Relaxed structures from a DFT study of the intrinsic stacking fault on (111) in a random diamond-cubic Ge0.75Sn0.25 alloy

They can include metastable forms and reference structures, such as a clean host or a free molecule. Learned potentials proposed many of the starting structures, and made any amorphous part.

The alloy (108 Ge and 36 Sn atoms), relaxed in r2SCAN:
144
Lattice="12.5237 -7.2305 0 0 14.4611 0 2.0873 1.2051 20.486" pbc="T T T"
Ge 2.121 8.412 0.3
Ge 8.448 -2.514 0.41
Ge 2.058 1.24 0.399
Sn 6.109 1.168 0.422
Ge 10.608 1.216 0.365
Ge 0.127 4.839 0.42
Ge 4.109 4.815 0.388
Sn 12.517 4.836 0.41
Ge 6.131 8.421 0.369
Ge 10.574 -5.935 0.507
Sn 8.336 4.71 0.489
Ge 4.078 12.087 0.456
Ge 10.563 1.331 2.816
Ge 12.715 -2.503 2.904
Ge 2.059 1.191 2.925
Ge 4.123 4.695 2.891
Sn 8.264 -2.406 3.007
Ge 6.125 1.189 3.045
Ge 12.49 4.874 3.031
Sn 2.099 8.424 2.961
Ge 10.526 8.426 3.004
Sn 6.259 8.539 2.981
Ge 4.071 12.114 2.965
Ge 8.484 4.858 3.09
Sn 10.627 -1.114 3.685
Ge 2.023 13.284 3.67
Ge 12.554 -4.835 3.767
Ge 6.073 -1.149 3.83
Ge 4.099 2.387 3.783
Ge 12.473 2.522 3.776
Ge 2.167 5.888 3.845
Sn 8.378 2.366 3.87
Sn 6.237 5.913 3.896
Ge 10.492 6.072 3.904
Ge 8.495 9.577 3.9
Ge 4.159 9.799 3.914
Ge 12.411 -4.733 6.269
Ge 6.22 -1.083 6.308
Ge 4.277 2.536 6.288
Sn 1.988 13.24 6.287
Sn 12.48 2.427 6.438
Ge 2.195 5.936 6.38
Ge 10.382 6.056 6.443
Ge 4.248 9.506 6.412
Ge 8.341 9.485 6.398
Sn 10.543 -1.106 6.453
Ge 8.346 2.445 6.516
Ge 6.29 5.954 6.529
Ge 6.255 1.266 7.129
Ge 12.651 -2.443 7.181
Sn 2.088 1.387 7.156
Ge 2.171 8.328 7.173
Ge 6.307 8.309 7.219
Ge 10.447 8.444 7.231
Sn 8.264 -2.461 7.274
Ge 4.249 4.815 7.261
Ge 8.353 4.821 7.315
Ge 12.399 4.909 7.325
Sn 4.228 11.997 7.345
Ge 10.313 1.296 7.433
Ge 6.386 8.334 9.727
Ge 2.102 8.444 9.657
Sn 12.384 -2.461 9.817
Sn 6.289 1.199 9.789
Ge 4.317 4.806 9.765
Ge 8.426 4.821 9.838
Ge 12.517 4.942 9.818
Ge 10.419 8.425 9.759
Ge 8.238 -2.435 9.942
Ge 10.296 1.204 9.897
Sn 2.065 1.261 9.93
Ge 4.177 12.126 9.989
Ge 8.367 9.597 10.511
Ge 6.348 5.974 10.622
Ge 10.448 6.073 10.579
Sn 4.241 9.586 10.631
Ge 10.246 -1.14 10.712
Sn 12.494 2.421 10.681
Ge 4.229 2.526 10.675
Ge 8.384 2.498 10.743
Sn 2.172 6.049 10.696
Ge 2.088 13.22 10.749
Ge 12.359 -4.898 10.774
Ge 6.227 -1.247 10.808
Ge 6.148 5.913 13.135
Sn 8.436 9.687 13.12
Ge 12.519 -4.775 13.233
Ge 10.409 -1.113 13.204
Ge 8.33 2.415 13.241
Sn 10.57 5.95 13.222
Ge 4.131 9.443 13.235
Ge 2.128 13.3 13.233
Ge 6.221 -1.098 13.283
Ge 12.432 2.318 13.336
Sn 4.19 2.445 13.284
Ge 2.035 6.066 13.322
Ge 10.54 -3.47 13.931
Ge 2.001 3.695 13.99
Ge 4.152 7.114 14.042
Ge 4.151 -0.047 14.141
Ge 8.308 0.042 14.069
Ge 12.49 -0.009 14.097
Ge 10.392 3.467 14.106
Sn 8.231 7.131 14.145
Ge 12.683 7.324 14.087
Sn 6.15 10.87 14.133
Ge 6.346 3.638 14.162
Sn 2.071 10.797 14.153
Sn 10.313 -3.483 16.519
Ge 8.267 0.065 16.571
Ge 12.486 0.168 16.588
Sn 2.172 3.562 16.609
Ge 10.293 3.564 16.585
Ge 12.691 7.23 16.552
Ge 4.191 -0.08 16.659
Ge 6.303 3.569 16.678
Sn 4.208 7.211 16.681
Ge 8.221 7.103 16.756
Ge 2.231 10.789 16.776
Ge 6.222 10.839 16.76
Ge 8.171 -2.269 17.365
Ge 10.363 1.212 17.351
Sn 12.514 4.751 17.409
Sn 10.456 8.345 17.353
Ge 2.158 1.102 17.53
Ge 6.209 1.184 17.46
Ge 8.292 4.752 17.537
Ge 2.028 8.461 17.537
Sn 12.54 -2.252 17.636
Ge 4.322 4.736 17.558
Ge 6.335 8.48 17.605
Ge 4.221 12.035 17.576
Sn 8.312 -2.364 19.975
Ge 6.069 1.136 19.985
Sn 10.544 1.154 19.989
Ge 2.107 1.309 20.033
Ge 12.533 4.712 20.016
Ge 4.201 4.794 20.035
Ge 8.207 4.842 20.022
Ge 2.158 8.41 20.033
Ge 6.234 8.391 20.069
Sn 10.49 8.547 20.108
Ge 4.246 12 20.053
Ge 12.652 -2.369 20.257

The alloy (108 Ge and 36 Sn atoms), relaxed in r2SCAN:
144
Lattice="12.5237 -7.2305 0 0 14.4611 0 -2.0873 1.2051 20.4827" pbc="T T T"
Ge 2.124 8.407 0.287
Ge 8.445 -2.495 0.395
Ge 2.062 1.245 0.377
Sn 6.102 1.165 0.436
Ge 10.598 1.208 0.398
Ge 0.126 4.842 0.414
Ge 4.103 4.81 0.399
Ge 6.117 8.413 0.352
Sn 0.004 12.065 0.423
Ge 10.585 -5.92 0.528
Sn 8.314 4.697 0.481
Ge 4.08 12.087 0.463
Ge 2.077 1.198 2.891
Ge 10.551 1.311 2.862
Ge 0.204 4.729 2.896
Ge 4.125 4.69 2.912
Sn 2.108 8.416 2.941
Ge 10.539 -6.014 3.029
Sn 8.261 -2.37 2.984
Ge 4.074 -2.337 2.978
Sn 6.231 8.534 2.958
Ge -0.018 12.099 3.044
Ge 6.114 1.189 3.063
Ge 8.45 4.837 3.077
Ge 2.032 -1.147 3.668
Sn 10.642 -1.145 3.728
Ge 8.456 -4.854 3.827
Ge 0.088 2.407 3.775
Ge 4.093 2.38 3.817
Ge 2.17 5.889 3.849
Ge 10.468 6.052 3.83
Ge -0.033 9.732 3.763
Ge 6.077 -1.139 3.869
Sn 8.352 2.357 3.913
Sn 6.225 5.924 3.922
Ge 4.144 9.805 3.912
Sn 2.09 -1.031 6.281
Ge 0.133 2.519 6.289
Ge 4.224 2.483 6.348
Ge 10.258 6.006 6.312
Ge 8.211 9.658 6.298
Ge 6.292 -1.121 6.36
Ge 2.199 5.928 6.383
Sn -0.011 9.519 6.408
Ge 4.198 9.528 6.41
Sn 10.46 -1.252 6.505
Ge 8.279 2.421 6.573
Ge 6.241 5.983 6.567
Sn 10.434 -5.95 7.122
Ge 8.21 -2.474 7.122
Ge 2.164 1.418 7.15
Ge 2.206 8.266 7.221
Ge 6.27 8.387 7.226
Sn 4.237 -2.442 7.341
Ge 6.201 1.223 7.266
Ge 0.173 4.797 7.271
Ge 4.214 4.786 7.305
Ge 8.309 4.825 7.296
Sn -0.119 12.148 7.349
Ge 10.291 1.224 7.353
Ge 2.231 8.306 9.732
Sn 8.149 -2.452 9.778
Sn 2.142 1.231 9.793
Ge 6.115 1.184 9.792
Ge 10.423 1.251 9.791
Ge 0.193 4.804 9.771
Ge 4.246 4.799 9.831
Ge 8.378 4.931 9.805
Ge 6.243 8.423 9.753
Sn 10.426 -5.986 9.91
Ge 4.096 12.027 9.986
Ge -0.013 12.151 9.99
Ge 6.285 6.059 10.539
Ge 4.197 9.588 10.525
Sn 0.095 9.605 10.628
Sn 10.512 -1.212 10.651
Ge 6.072 -1.116 10.742
Sn 8.266 2.429 10.709
Ge 0.058 2.522 10.669
Ge 4.243 2.488 10.739
Ge 2.198 5.968 10.657
Ge 8.194 9.567 10.746
Ge 10.437 5.993 10.787
Ge 2.059 13.228 10.779
Sn 4.266 9.683 13.131
Ge 8.354 -4.776 13.213
Ge 6.242 -1.097 13.223
Ge 4.179 2.411 13.241
Ge 1.988 5.914 13.158
Sn 6.406 5.941 13.192
Ge -0.023 9.453 13.232
Ge 10.382 -1.182 13.288
Ge 2.051 -1.093 13.263
Sn 0.017 2.442 13.277
Ge 10.476 6.072 13.26
Ge 8.234 2.319 13.353
Ge 6.376 -3.468 13.919
Ge 10.356 -3.54 13.991
Ge -0.027 7.113 14.02
Ge 4.136 0.043 14.073
Ge 8.33 -0.01 14.1
Ge 6.217 3.479 14.131
Ge 2.181 3.627 14.149
Sn 10.42 3.559 14.143
Ge 8.503 7.325 14.089
Sn 1.988 10.88 14.137
Ge -0.014 14.414 14.143
Sn 4.082 7.126 14.152
Sn 6.144 -3.484 16.511
Sn 10.522 -3.67 16.609
Ge 4.092 0.065 16.571
Ge 8.318 0.17 16.59
Ge 6.119 3.574 16.601
Ge 8.511 7.229 16.557
Ge 2.13 3.563 16.666
Sn 0.025 7.211 16.661
Ge 0.021 14.381 16.66
Ge 10.581 3.557 16.77
Ge 4.06 7.101 16.761
Ge 2.053 10.843 16.761
Ge 6.188 1.218 17.343
Ge 4.002 -2.269 17.364
Sn 8.344 4.75 17.427
Sn 6.286 8.351 17.375
Ge 2.037 1.183 17.459
Ge 10.375 1.233 17.542
Ge 0.15 4.739 17.544
Ge 4.109 4.75 17.538
Ge 10.504 8.33 17.529
Sn 8.364 -2.252 17.634
Ge 2.157 8.472 17.583
Ge 0.048 12.035 17.572
Ge 10.452 -5.922 20.034
Sn 4.136 -2.364 19.974
Ge 1.895 1.133 19.98
Sn 6.363 1.167 19.978
Ge 8.36 4.708 20.04
Ge 0.025 4.798 20.021
Ge 4.013 4.832 20.017
Ge -2.024 8.414 20.038
Ge 2.052 8.379 20.046
Ge 0.073 11.998 20.049
Sn 6.32 8.548 20.134
Ge 8.472 -2.361 20.254

The alloy (108 Ge and 36 Sn atoms), relaxed in r2SCAN:
144
Lattice="12.5237 -7.2305 0 0 14.4611 0 0 -2.4102 20.4856" pbc="T T T"
Ge 2.125 8.402 0.285
Ge 8.448 -2.499 0.386
Ge 4.084 -2.359 0.435
Ge 2.059 1.244 0.381
Sn 6.102 1.161 0.448
Ge 10.59 1.197 0.361
Ge 0.122 4.831 0.441
Ge 4.107 4.798 0.409
Ge 6.139 8.413 0.373
Sn 0.007 12.076 0.43
Ge 10.59 -5.915 0.51
Sn 8.32 4.689 0.479
Ge 10.532 1.305 2.812
Ge 4.086 -2.307 2.934
Ge 2.072 1.195 2.901
Ge 0.19 4.713 2.938
Ge 4.122 4.67 2.922
Sn 2.101 8.41 2.935
Ge 10.543 -5.999 3.004
Sn 8.273 -2.364 2.973
Sn 6.264 8.549 2.987
Ge 6.118 1.184 3.08
Ge 8.454 4.835 3.075
Ge 12.504 4.899 3.056
Ge 2.056 -1.141 3.688
Sn 10.632 -1.126 3.746
Ge 12.461 2.507 3.684
Ge 0.08 2.376 3.824
Ge 4.087 2.354 3.84
Ge 10.448 6.092 3.823
Ge 4.143 9.843 3.826
Ge 8.502 -4.827 3.858
Ge 6.096 -1.151 3.878
Sn 8.364 2.352 3.913
Ge 2.168 5.876 3.857
Sn 6.224 5.916 3.905
Ge 8.442 -4.772 6.347
Sn 2.2 -1.078 6.313
Sn 12.364 2.344 6.299
Ge 10.231 6.156 6.306
Ge 4.218 9.763 6.3
Ge 6.272 -1.19 6.388
Ge 0.054 2.397 6.368
Ge 4.195 2.397 6.379
Ge 2.19 5.842 6.39
Sn 10.439 -1.208 6.53
Ge 6.228 5.888 6.54
Ge 8.288 2.393 6.575
Ge 10.443 -5.967 7.129
Ge 4.292 -2.407 7.182
Ge 0.112 4.734 7.232
Sn 12.382 4.957 7.178
Ge 8.241 -2.467 7.255
Ge 6.218 1.176 7.285
Ge 2.144 1.355 7.265
Ge 4.218 4.692 7.27
Ge 8.327 4.811 7.28
Sn 2.171 8.379 7.27
Sn 6.297 8.439 7.264
Ge 10.293 1.247 7.428
Ge 0.033 4.828 9.701
Sn 10.275 -6.05 9.785
Sn 4.23 -2.422 9.819
Ge 8.196 -2.442 9.778
Ge 2.237 1.238 9.764
Ge 6.307 1.192 9.822
Ge 4.292 4.697 9.765
Ge 8.334 4.807 9.792
Ge 10.438 1.321 9.888
Sn 12.487 4.867 9.942
Ge 6.182 8.427 9.937
Ge 2.105 8.502 9.938
Ge 6.277 5.988 10.507
Ge 2.143 -1.075 10.622
Ge 8.34 2.447 10.583
Ge 8.165 -4.739 10.724
Sn 10.382 -1.221 10.658
Ge 6.327 -1.127 10.728
Sn 0.072 2.424 10.704
Ge 4.265 2.356 10.662
Sn 2.165 5.981 10.653
Ge 10.272 5.972 10.775
Ge 0.026 9.597 10.762
Ge 4.147 9.585 10.796
Sn 6.344 6.082 13.117
Ge 8.326 -4.717 13.213
Sn 2.106 -1.164 13.242
Ge 6.264 -1.202 13.233
Ge 4.069 2.3 13.162
Sn 8.473 2.332 13.223
Ge 10.433 6.084 13.232
Ge 0.056 9.682 13.24
Ge 12.466 -4.784 13.327
Ge 10.332 -1.309 13.318
Ge 2.048 5.839 13.252
Ge 4.135 9.74 13.274
Ge 8.451 7.383 13.931
Ge 12.448 -7.151 13.99
Ge 2.062 3.503 14.043
Ge 6.22 -3.574 14.062
Ge 10.406 -3.622 14.107
Ge 8.312 -0.146 14.115
Sn 12.495 -0.053 14.15
Ge 4.264 0.016 14.145
Ge 10.597 3.71 14.071
Ge 2.075 10.81 14.133
Sn 6.151 3.53 14.16
Sn 4.066 7.258 14.152
Ge 10.605 3.613 16.542
Sn 8.225 7.363 16.52
Ge 6.176 -3.551 16.562
Ge 10.398 -3.443 16.592
Sn 0.092 -0.054 16.607
Ge 8.212 -0.047 16.59
Ge 4.215 -0.048 16.663
Sn 2.12 3.599 16.682
Ge 2.109 10.771 16.653
Ge 6.144 3.491 16.768
Ge 0.138 7.171 16.777
Ge 4.137 7.222 16.776
Ge 8.268 -2.402 17.338
Sn 10.431 1.138 17.427
Sn 8.38 4.731 17.368
Ge 6.085 8.577 17.368
Ge 4.125 -2.428 17.452
Ge 12.461 -2.389 17.545
Ge 6.2 1.13 17.531
Ge 0.071 11.945 17.523
Sn 10.455 -5.868 17.626
Ge 2.237 1.123 17.556
Ge 4.25 4.856 17.613
Ge 2.13 8.42 17.573
Ge 3.984 -2.472 19.97
Sn 8.438 -2.456 19.967
Ge 0.019 -2.306 20.026
Ge 10.456 1.093 20.04
Ge 2.111 1.181 20.036
Ge 6.105 1.208 20.017
Ge 0.066 4.785 20.042
Sn 6.226 8.476 19.977
Ge 4.152 4.76 20.076
Sn 8.417 4.923 20.128
Ge 2.16 8.383 20.053
Ge 10.564 -5.977 20.245

The alloy (108 Ge and 36 Sn atoms), relaxed in r2SCAN:
144
Lattice="12.5237 -7.2305 0 0 14.4611 0 -2.0873 1.2051 20.4799" pbc="T T T"
Ge 2.117 8.412 0.299
Ge 8.444 -2.512 0.421
Ge 2.062 1.245 0.372
Sn 6.096 1.17 0.446
Ge 10.591 1.212 0.396
Ge 0.122 4.846 0.425
Ge 4.098 4.813 0.415
Ge 6.129 8.416 0.356
Sn 0.001 12.07 0.446
Ge 4.096 12.081 0.447
Ge 10.595 -5.932 0.522
Sn 8.312 4.694 0.49
Ge 2.07 1.201 2.888
Ge 10.53 1.325 2.853
Ge 0.187 4.733 2.905
Ge 4.105 4.697 2.929
Ge 10.551 -6.03 3.018
Sn 8.269 -2.4 3.018
Ge 4.096 -2.344 2.957
Sn 2.087 8.426 2.953
Sn 6.248 8.536 2.963
Ge 6.101 1.197 3.074
Ge 8.436 4.838 3.083
Ge -0.026 12.112 3.077
Ge 2.062 -1.152 3.646
Sn 10.629 -1.126 3.724
Ge 0.079 2.406 3.779
Ge 4.072 2.382 3.825
Ge -0.061 9.741 3.776
Ge 8.497 -4.896 3.855
Ge 6.091 -1.136 3.868
Sn 8.337 2.365 3.92
Ge 2.145 5.903 3.853
Sn 6.215 5.931 3.915
Ge 10.442 6.055 3.857
Ge 4.148 9.795 3.889
Sn 2.233 -1.091 6.234
Ge 6.244 -1.068 6.345
Ge 0.059 2.542 6.27
Ge 4.155 2.502 6.337
Ge 10.26 5.976 6.337
Ge 8.462 9.505 6.32
Ge 2.154 5.964 6.363
Ge 4.239 9.519 6.356
Sn -0.149 9.58 6.406
Sn 10.413 -1.214 6.484
Ge 6.236 6.002 6.541
Ge 8.241 2.446 6.565
Ge 10.459 -3.76 7.105
Sn -0.116 14.518 7.117
Sn 6.356 -3.595 7.222
Ge 4.293 0.183 7.18
Ge 2.114 3.628 7.226
Ge 4.17 7.174 7.227
Ge 8.236 0.078 7.279
Ge 6.166 3.641 7.274
Ge 10.254 3.677 7.31
Ge 0.133 7.1 7.286
Ge 8.306 7.197 7.256
Sn 2.181 10.827 7.301
Sn 10.453 -3.789 9.747
Ge 8.233 -0.025 9.758
Sn 4.219 0.062 9.841
Ge 2.129 3.663 9.76
Ge 6.098 3.71 9.775
Ge 10.378 3.738 9.806
Ge 0.163 7.188 9.752
Ge 4.155 7.246 9.756
Ge 8.286 7.195 9.787
Ge 6.316 -3.645 9.892
Ge 2.259 10.902 9.925
Sn 0.012 14.409 9.89
Ge 6.214 6.057 10.52
Ge 4.248 9.613 10.548
Sn 10.448 -1.141 10.634
Ge 0.179 2.445 10.645
Ge 2.139 6.003 10.638
Sn 0.048 9.673 10.617
Ge 6.338 -1.266 10.722
Sn 8.229 2.448 10.698
Ge 4.134 2.562 10.723
Ge 10.304 6.046 10.727
Ge 8.278 9.512 10.694
Ge 2.151 13.191 10.799
Ge 8.4 -4.798 13.192
Ge 6.29 -1.134 13.226
Ge 4.142 2.434 13.245
Ge 1.971 5.919 13.161
Sn 6.391 5.938 13.187
Ge 10.459 6.075 13.228
Ge -0.062 9.475 13.234
Sn 4.285 9.701 13.162
Ge 10.365 -1.163 13.29
Ge 2.07 -1.109 13.286
Sn 0.03 2.439 13.268
Ge 8.217 2.316 13.359
Ge 6.422 -3.492 13.937
Ge 10.371 -3.531 13.983
Ge -0.043 7.129 14.014
Ge 4.157 0.041 14.052
Ge 8.328 -0.006 14.13
Ge 6.199 3.477 14.132
Ge 8.501 7.319 14.087
Ge -0.018 14.408 14.128
Ge 2.164 3.641 14.177
Sn 10.39 3.575 14.153
Sn 4.069 7.132 14.154
Sn 1.975 10.866 14.152
Sn 6.166 -3.499 16.522
Sn 10.53 -3.669 16.604
Ge 4.107 0.063 16.558
Ge 8.317 0.175 16.612
Ge 6.113 3.57 16.608
Ge 8.509 7.227 16.553
Ge 0.021 14.375 16.648
Ge 2.123 3.566 16.683
Sn 0.022 7.218 16.66
Ge 10.574 3.566 16.778
Ge 4.054 7.1 16.765
Ge 2.05 10.838 16.773
Ge 4.016 -2.277 17.343
Ge 2.042 1.175 17.448
Ge 6.188 1.214 17.362
Sn 8.339 4.753 17.434
Sn 6.287 8.339 17.382
Ge 10.377 1.239 17.547
Ge 4.106 4.749 17.544
Ge 10.509 8.326 17.518
Sn 8.376 -2.253 17.645
Ge 0.148 4.746 17.552
Ge 2.155 8.47 17.598
Ge 0.046 12.037 17.579
Ge 10.46 -5.928 20.023
Sn 4.149 -2.371 19.953
Ge 1.901 1.129 19.973
Sn 6.357 1.156 20
Ge 8.361 4.713 20.045
Ge 0.023 4.803 20.027
Ge 4.01 4.835 20.023
Ge -2.026 8.417 20.041
Ge 2.053 8.381 20.063
Sn 6.327 8.539 20.136
Ge 0.072 12.001 20.058
Ge 8.477 -2.367 20.264

The alloy (108 Ge and 36 Sn atoms), relaxed in r2SCAN:
144
Lattice="12.5237 -7.2305 0 0 14.4611 0 0 -2.4102 20.4819" pbc="T T T"
Ge 2.119 8.407 0.295
Ge 8.454 -2.513 0.422
Ge 4.096 -2.375 0.446
Ge 2.064 1.241 0.384
Sn 6.101 1.171 0.438
Ge 10.59 1.211 0.38
Ge 0.124 4.847 0.427
Ge 4.097 4.816 0.422
Ge 6.139 8.41 0.362
Sn 0.005 12.069 0.442
Ge 10.596 -5.933 0.522
Sn 8.312 4.688 0.479
Ge 10.531 1.32 2.833
Ge 2.074 1.191 2.903
Ge 0.19 4.734 2.915
Ge 4.104 4.701 2.942
Sn 2.089 8.418 2.947
Ge 10.548 -6.034 3.023
Sn 8.283 -2.403 3.018
Ge 4.1 -2.338 2.951
Sn 6.256 8.526 2.965
Ge 6.112 1.191 3.067
Ge 8.438 4.829 3.073
Ge 12.501 4.881 3.07
Ge 2.064 -1.163 3.667
Sn 10.635 -1.117 3.734
Ge 12.461 2.509 3.744
Ge 0.076 2.403 3.782
Ge 4.084 2.379 3.817
Ge 8.495 -4.895 3.861
Ge 6.105 -1.143 3.859
Sn 8.347 2.359 3.914
Ge 2.14 5.91 3.886
Sn 6.223 5.923 3.925
Ge 10.441 6.045 3.854
Ge 4.153 9.8 3.857
Ge 8.451 -4.945 6.327
Sn 2.227 -1.119 6.261
Ge 6.257 -1.077 6.337
Ge 0.054 2.543 6.273
Ge 4.177 2.501 6.32
Ge 10.266 5.969 6.336
Ge 4.247 9.528 6.314
Sn 12.37 2.354 6.362
Ge 2.148 5.992 6.417
Sn 10.41 -1.187 6.497
Ge 8.261 2.44 6.557
Ge 6.251 5.999 6.554
Sn 12.403 -7.173 7.118
Ge 10.449 -3.736 7.084
Ge 4.305 0.173 7.14
Sn 6.331 -3.598 7.249
Ge 2.129 3.618 7.192
Ge 4.201 7.215 7.217
Ge 8.226 0.084 7.307
Ge 6.194 3.628 7.28
Ge 10.278 3.665 7.316
Ge 0.104 7.153 7.34
Ge 8.323 7.205 7.255
Sn 2.177 10.771 7.298
Sn 10.334 -3.675 9.713
Ge 2.223 3.598 9.695
Ge 4.294 7.359 9.732
Sn 4.217 -0.007 9.779
Ge 8.189 0.085 9.801
Ge 6.229 3.639 9.791
Ge 10.376 3.608 9.826
Ge 8.324 7.205 9.785
Ge 0.044 7.391 9.816
Sn 12.484 -7.429 9.881
Ge 6.252 -3.614 9.935
Ge 2.135 10.754 9.927
Ge 6.263 6.04 10.449
Ge 2.151 -1.385 10.644
Ge 8.292 2.438 10.559
Sn 2.174 6.067 10.616
Ge 8.228 -4.906 10.708
Sn 10.383 -1.051 10.688
Ge 4.205 2.478 10.679
Ge 12.521 2.491 10.67
Ge 10.266 5.926 10.72
Ge 4.207 9.656 10.731
Ge 6.33 -1.251 10.753
Sn 0.118 2.424 10.754
Sn 6.35 6.114 13.081
Ge 8.346 -4.761 13.215
Ge 4.046 2.335 13.185
Sn 8.471 2.323 13.216
Ge 2.056 5.862 13.237
Ge 10.45 6.064 13.209
Ge 0.048 9.709 13.193
Ge 4.147 9.735 13.25
Ge 10.32 -1.28 13.346
Sn 2.104 -1.21 13.267
Ge 6.256 -1.221 13.263
Ge 12.476 -4.77 13.372
Ge 8.475 7.354 13.946
Ge 12.453 -7.157 13.992
Ge 6.231 -3.597 14.068
Ge 10.402 -3.613 14.107
Ge 8.296 -0.144 14.144
Ge 4.252 0.02 14.136
Sn 12.499 -0.027 14.131
Ge 2.058 3.536 14.071
Sn 6.154 3.555 14.139
Ge 10.598 3.705 14.07
Ge 2.078 10.78 14.149
Sn 4.075 7.264 14.154
Ge 10.609 3.61 16.541
Sn 8.237 7.348 16.53
Ge 6.184 -3.56 16.568
Ge 10.392 -3.436 16.595
Sn 0.093 -0.06 16.611
Ge 8.201 -0.045 16.615
Ge 4.206 -0.048 16.657
Sn 2.116 3.615 16.7
Ge 2.113 10.752 16.662
Ge 6.144 3.502 16.755
Ge 0.143 7.186 16.763
Ge 4.143 7.229 16.78
Ge 4.127 -2.434 17.449
Ge 8.266 -2.402 17.36
Sn 10.431 1.14 17.426
Sn 8.386 4.723 17.375
Ge 6.099 8.573 17.37
Ge 12.454 -2.37 17.54
Ge 6.186 1.144 17.526
Ge 0.076 11.939 17.525
Sn 10.459 -5.864 17.633
Ge 2.235 1.13 17.555
Ge 4.253 4.866 17.611
Ge 2.134 8.418 17.587
Ge 3.989 -2.48 19.973
Sn 8.444 -2.462 19.994
Ge 0.025 -2.312 20.028
Ge 10.452 1.1 20.038
Ge 2.111 1.186 20.036
Ge 6.091 1.224 20.013
Ge 0.059 4.803 20.035
Sn 6.239 8.474 19.976
Ge 4.147 4.77 20.072
Sn 8.42 4.921 20.13
Ge 2.162 8.384 20.063
Ge 10.568 -5.983 20.257

The alloy (108 Ge and 36 Sn atoms), relaxed in r2SCAN:
144
Lattice="12.5237 -7.2305 0 0 14.4611 0 2.0873 1.2051 20.4814" pbc="T T T"
Ge 2.116 8.412 0.306
Ge 8.447 -2.519 0.424
Ge 2.066 1.242 0.382
Sn 6.099 1.172 0.438
Ge 10.594 1.212 0.376
Ge 0.123 4.845 0.423
Ge 4.098 4.815 0.427
Sn 12.523 4.834 0.443
Ge 6.136 8.419 0.37
Ge 10.592 -5.938 0.519
Sn 8.319 4.694 0.467
Ge 4.102 12.084 0.453
Ge 10.538 1.325 2.831
Ge 12.711 -2.497 2.905
Ge 2.077 1.197 2.899
Ge 4.1 4.696 2.939
Sn 8.275 -2.411 3.017
Sn 2.088 8.422 2.961
Ge 10.55 8.425 3.018
Sn 6.261 8.54 2.982
Ge 4.107 12.121 2.967
Ge 6.104 1.198 3.061
Ge 8.454 4.83 3.064
Ge 12.5 4.877 3.073
Sn 10.623 -1.121 3.708
Ge 2.062 13.301 3.65
Ge 12.599 -4.827 3.767
Ge 4.079 2.381 3.835
Ge 12.46 2.509 3.77
Ge 6.112 -1.128 3.865
Sn 8.342 2.353 3.892
Ge 2.136 5.902 3.876
Sn 6.228 5.916 3.885
Ge 10.448 6.049 3.868
Ge 8.511 9.565 3.886
Ge 4.148 9.796 3.895
Sn 2.221 13.35 6.238
Ge 12.577 -4.688 6.251
Ge 6.272 -1.058 6.341
Sn 12.36 2.348 6.396
Ge 4.167 2.496 6.351
Ge 2.135 5.96 6.4
Ge 10.265 5.969 6.355
Ge 4.231 9.513 6.365
Ge 8.476 9.51 6.36
Sn 10.394 -1.2 6.465
Ge 8.248 2.423 6.531
Ge 6.247 5.975 6.499
Ge 10.483 -3.729 7.126
Ge 4.299 0.157 7.143
Sn 12.412 7.302 7.129
Ge 2.1 3.6 7.22
Ge 4.196 7.15 7.186
Ge 8.289 7.177 7.247
Sn 6.348 10.881 7.203
Ge 12.613 -0.116 7.304
Ge 8.251 0.089 7.346
Ge 6.207 3.627 7.269
Ge 10.234 3.653 7.303
Sn 2.157 10.807 7.317
Ge 2.119 3.522 9.742
Ge 4.25 7.167 9.686
Sn 10.492 -3.606 9.779
Sn 4.26 -0.007 9.784
Ge 12.464 0.003 9.77
Ge 6.231 3.62 9.778
Ge 10.225 3.682 9.8
Ge 8.266 7.191 9.77
Ge 8.333 0.073 9.866
Sn 12.486 7.202 9.91
Ge 2.091 10.92 9.945
Ge 6.405 10.926 9.859
Ge 8.324 9.553 10.532
Ge 10.411 -1.063 10.643
Ge 4.202 2.492 10.585
Ge 6.238 5.973 10.592
Ge 10.261 5.997 10.634
Ge 12.655 -4.779 10.747
Ge 8.249 2.442 10.676
Sn 12.41 2.468 10.712
Sn 2.083 6.001 10.661
Sn 4.257 9.621 10.653
Ge 6.411 -1.211 10.754
Ge 2.139 13.22 10.768
Ge 6.132 5.918 13.13
Sn 8.454 9.7 13.142
Ge 12.622 -4.734 13.228
Ge 10.446 -1.093 13.175
Sn 4.173 2.439 13.229
Ge 8.308 2.409 13.215
Ge 6.256 -1.102 13.258
Sn 10.542 5.93 13.268
Ge 2.029 6.061 13.316
Ge 4.152 9.46 13.263
Ge 2.171 13.309 13.254
Ge 12.394 2.322 13.369
Ge 10.592 -3.463 13.887
Ge 4.143 7.121 14.035
Ge 4.189 -0.038 14.141
Ge 8.328 0.04 14.057
Ge 12.5 -0.006 14.119
Ge 10.359 3.453 14.143
Ge 6.326 3.631 14.132
Ge 2.051 3.72 14.057
Ge 12.699 7.334 14.056
Sn 2.063 10.798 14.149
Sn 8.213 7.142 14.164
Sn 6.169 10.882 14.159
Sn 10.333 -3.484 16.483
Ge 12.69 7.233 16.53
Ge 8.279 0.061 16.562
Ge 12.488 0.169 16.606
Ge 10.277 3.557 16.614
Ge 4.21 -0.079 16.658
Sn 2.194 3.566 16.658
Ge 6.292 3.564 16.657
Sn 4.198 7.214 16.678
Ge 8.213 7.108 16.771
Ge 2.23 10.794 16.775
Ge 6.228 10.846 16.781
Ge 8.191 -2.274 17.35
Ge 10.359 1.205 17.368
Sn 12.511 4.754 17.408
Sn 10.458 8.349 17.351
Ge 2.161 1.089 17.526
Ge 6.22 1.181 17.454
Ge 8.27 4.75 17.535
Ge 2.024 8.467 17.544
Sn 12.538 -2.256 17.644
Ge 4.336 4.747 17.574
Ge 6.323 8.479 17.615
Ge 4.221 12.039 17.584
Sn 8.327 -2.372 19.959
Ge 6.077 1.132 19.976
Sn 10.531 1.148 20.003
Ge 2.112 1.297 20.031
Ge 12.538 4.711 20.021
Ge 4.203 4.802 20.043
Ge 8.178 4.837 20.019
Ge 2.15 8.414 20.037
Ge 6.228 8.387 20.081
Sn 10.498 8.542 20.114
Ge 4.249 12.002 20.066
Ge 12.649 -2.373 20.263
